Relaxed crystal structures

Ge2Te (P63/mmc), relaxed in r2SCAN+rVV10:
{"group": "P6_3/mmc", "cell": {"a": 3.904, "c": 10.383}, "sites": [["Ge", "4f", "1/3", "2/3", 0.0637], ["Te", "2b", 0, 0, 0.25]]}

Ge2Te (Ama2), relaxed in r2SCAN+rVV10:
{"group": "Ama2", "cell": {"a": 4.084, "b": 55.58, "c": 4.186}, "sites": [["Ge", "4b", 0.25, 0.0125, -0.0171], ["Ge", "4b", 0.25, 0.0371, 0.483], ["Ge", "4b", 0.25, 0.9378, 0.5], ["Ge", "4b", 0.25, 0.9136, -0.002], ["Te", "4b", 0.25, 0.1158, -0.0829], ["Ge", "4b", 0.25, 0.1728, 0.0955], ["Te", "4b", 0.25, 0.8317, 0.5421], ["Te", "4b", 0.25, 0.223, 0.0425], ["Ge", "4b", 0.25, 0.7813, 0.5878]]}

Ge2Te (P3m1), relaxed in r2SCAN+rVV10:
{"group": "P3m1", "cell": {"a": 4.096, "c": 132.15}, "sites": [["Te", "1a", 0, 0, 0], ["Te", "1c", "2/3", "1/3", 0.026], ["Te", "1b", "1/3", "2/3", 0.0523], ["Te", "1a", 0, 0, 0.0789], ["Te", "1c", "2/3", "1/3", 0.106], ["Te", "1b", "1/3", "2/3", 0.1331], ["Te", "1a", 0, 0, 0.1605], ["Te", "1c", "2/3", "1/3", 0.1879], ["Te", "1b", "1/3", "2/3", 0.2155], ["Te", "1a", 0, 0, 0.2431], ["Te", "1c", "2/3", "1/3", 0.2707], ["Te", "1b", "1/3", "2/3", 0.2984], ["Te", "1a", 0, 0, 0.3261], ["Te", "1c", "2/3", "1/3", 0.3538], ["Te", "1b", "1/3", "2/3", 0.3815], ["Te", "1a", 0, 0, 0.4092], ["Te", "1c", "2/3", "1/3", 0.4369], ["Te", "1b", "1/3", "2/3", 0.4646], ["Te", "1a", 0, 0, 0.4924], ["Te", "1c", "2/3", "1/3", 0.5201], ["Te", "1b", "1/3", "2/3", 0.5478], ["Te", "1a", 0, 0, 0.5755], ["Te", "1c", "2/3", "1/3", 0.6032], ["Te", "1b", "1/3", "2/3", 0.6309], ["Te", "1a", 0, 0, 0.6587], ["Ge", "1b", "1/3", "2/3", 0.0126], ["Ge", "1a", 0, 0, 0.0398], ["Ge", "1c", "2/3", "1/3", 0.067], ["Ge", "1b", "1/3", "2/3", 0.0942], ["Ge", "1a", 0, 0, 0.1215], ["Ge", "1c", "2/3", "1/3", 0.149], ["Ge", "1b", "1/3", "2/3", 0.1765], ["Ge", "1a", 0, 0, 0.2042], ["Ge", "1c", "2/3", "1/3", 0.2318], ["Ge", "1b", "1/3", "2/3", 0.2595], ["Ge", "1a", 0, 0, 0.2872], ["Ge", "1c", "2/3", "1/3", 0.3149], ["Ge", "1b", "1/3", "2/3", 0.3426], ["Ge", "1a", 0, 0, 0.3703], ["Ge", "1c", "2/3", "1/3", 0.398], ["Ge", "1b", "1/3", "2/3", 0.4257], ["Ge", "1a", 0, 0, 0.4534], ["Ge", "1c", "2/3", "1/3", 0.4811], ["Ge", "1b", "1/3", "2/3", 0.5089], ["Ge", "1a", 0, 0, 0.5366], ["Ge", "1c", "2/3", "1/3", 0.5642], ["Ge", "1b", "1/3", "2/3", 0.5919], ["Ge", "1a", 0, 0, 0.6195], ["Ge", "1c", "2/3", "1/3", 0.6473], ["Ge", "1a", 0, 0, 0.6804], ["Ge", "1b", "1/3", "2/3", 0.6861], ["Ge", "1b", "1/3", "2/3", 0.7047], ["Ge", "1c", "2/3", "1/3", 0.7106], ["Ge", "1c", "2/3", "1/3", 0.7292], ["Ge", "1a", 0, 0, 0.7352], ["Ge", "1a", 0, 0, 0.7538], ["Ge", "1b", "1/3", "2/3", 0.7597], ["Ge", "1b", "1/3", "2/3", 0.7783], ["Ge", "1c", "2/3", "1/3", 0.7842], ["Ge", "1c", "2/3", "1/3", 0.8027], ["Ge", "1a", 0, 0, 0.8087], ["Ge", "1a", 0, 0, 0.8272], ["Ge", "1b", "1/3", "2/3", 0.8332], ["Ge", "1b", "1/3", "2/3", 0.8517], ["Ge", "1c", "2/3", "1/3", 0.8577], ["Ge", "1c", "2/3", "1/3", 0.8764], ["Ge", "1b", "1/3", "2/3", 0.8824], ["Ge", "1b", "1/3", "2/3", 0.9009], ["Ge", "1a", 0, 0, 0.9068], ["Ge", "1a", 0, 0, 0.9254], ["Ge", "1c", "2/3", "1/3", 0.9313], ["Ge", "1c", "2/3", "1/3", 0.9499], ["Ge", "1b", "1/3", "2/3", 0.9558], ["Ge", "1b", "1/3", "2/3", 0.9745], ["Ge", "1a", 0, 0, 0.9802]]}

Ge2Te (P-3m1), relaxed in r2SCAN+rVV10:
{"group": "P-3m1", "cell": {"a": 4.004, "c": 23.679}, "sites": [["Ge", "2c", 0, 0, 0.052], ["Ge", "2d", "1/3", "2/3", 0.0865], ["Ge", "2d", "1/3", "2/3", 0.1957], ["Te", "2d", "2/3", "1/3", 0.2577], ["Te", "2c", 0, 0, 0.3984], ["Ge", "2d", "2/3", "1/3", 0.4613]]}

Ge2Te (R-3m), relaxed in r2SCAN+rVV10:
{"group": "R-3m", "cell": {"a": 4.048, "c": 66.014}, "sites": [["Ge", "6c", 0, 0, 0.6728], ["Ge", "6c", 0, 0, 0.71], ["Ge", "6c", 0, 0, 0.0554], ["Te", "6c", 0, 0, 0.0946], ["Ge", "6c", 0, 0, 0.455], ["Te", "6c", 0, 0, 0.8118]]}

Ge2Te (P-3m1), relaxed in r2SCAN+rVV10:
{"group": "P-3m1", "cell": {"a": 4.005, "c": 148.337}, "sites": [["Ge", "2c", 0, 0, 0.0083], ["Ge", "2d", "1/3", "2/3", 0.0137], ["Ge", "2d", "1/3", "2/3", 0.0303], ["Ge", "2d", "2/3", "1/3", 0.0357], ["Ge", "2d", "2/3", "1/3", 0.0523], ["Ge", "2c", 0, 0, 0.0577], ["Ge", "2c", 0, 0, 0.0743], ["Ge", "2d", "1/3", "2/3", 0.0797], ["Ge", "2d", "1/3", "2/3", 0.0963], ["Ge", "2d", "2/3", "1/3", 0.1017], ["Ge", "2d", "2/3", "1/3", 0.1182], ["Ge", "2c", 0, 0, 0.1238], ["Ge", "2c", 0, 0, 0.1403], ["Ge", "2d", "1/3", "2/3", 0.1457], ["Te", "2d", "1/3", "2/3", 0.1632], ["Ge", "2c", 0, 0, 0.1753], ["Te", "2d", "2/3", "1/3", 0.1858], ["Te", "2d", "1/3", "2/3", 0.2073], ["Ge", "2c", 0, 0, 0.2173], ["Ge", "2d", "2/3", "1/3", 0.2298], ["Te", "2d", "1/3", "2/3", 0.2398], ["Te", "2d", "2/3", "1/3", 0.2626], ["Ge", "2d", "1/3", "2/3", 0.2726], ["Ge", "2c", 0, 0, 0.285], ["Te", "2d", "2/3", "1/3", 0.295], ["Te", "2c", 0, 0, 0.3179], ["Ge", "2d", "2/3", "1/3", 0.3279], ["Ge", "2d", "1/3", "2/3", 0.3403], ["Te", "2c", 0, 0, 0.3503], ["Te", "2d", "1/3", "2/3", 0.3732], ["Ge", "2c", 0, 0, 0.3832], ["Ge", "2d", "2/3", "1/3", 0.3956], ["Te", "2d", "1/3", "2/3", 0.4056], ["Te", "2d", "2/3", "1/3", 0.4285], ["Ge", "2d", "1/3", "2/3", 0.4385], ["Ge", "2c", 0, 0, 0.4509], ["Te", "2d", "2/3", "1/3", 0.4609], ["Te", "2c", 0, 0, 0.4838], ["Ge", "2d", "2/3", "1/3", 0.4938]]}

Ge2Te (Pmmn), relaxed in r2SCAN+rVV10:
{"group": "Pmmn", "origin": 1, "cell": {"a": 5.882, "b": 4.112, "c": 6.658}, "sites": [["Te", "2a", 0, 0, 0.3953], ["Ge", "4f", 0.2916, 0, 0.0995]]}

Ge2Te (R-3m), relaxed in r2SCAN+rVV10:
{"group": "R-3m", "cell": {"a": 3.936, "c": 69.438}, "sites": [["Ge", "6c", 0, 0, 0.0177], ["Ge", "6c", 0, 0, 0.6979], ["Ge", "6c", 0, 0, 0.394], ["Te", "6c", 0, 0, 0.0831], ["Te", "6c", 0, 0, 0.4647], ["Ge", "6c", 0, 0, 0.1531]]}

Ge2Te (Cmcm), relaxed in r2SCAN:
{"group": "Cmcm", "cell": {"a": 4.154, "b": 20.881, "c": 3.969}, "sites": [["Ge", "4c", 0, 0.0345, 0.25], ["Ge", "4c", 0, 0.6007, 0.25], ["Te", "4c", 0, 0.3184, 0.25]]}

Ge2Te (Pmma), relaxed in r2SCAN+rVV10:
{"group": "Pmma", "cell": {"a": 4.138, "b": 3.962, "c": 40.738}, "sites": [["Ge", "2e", 0.25, 0, 0.0168], ["Ge", "2e", 0.25, 0, 0.1544], ["Ge", "2e", 0.25, 0, 0.5169], ["Ge", "2e", 0.25, 0, 0.8791], ["Ge", "2f", 0.25, 0.5, 0.052], ["Ge", "2f", 0.25, 0.5, 0.3354], ["Ge", "2f", 0.25, 0.5, 0.6984], ["Ge", "2f", 0.25, 0.5, 0.9143], ["Te", "2e", 0.25, 0, 0.377], ["Te", "2e", 0.25, 0, 0.74], ["Te", "2f", 0.25, 0.5, 0.196], ["Te", "2f", 0.25, 0.5, 0.5585]]}
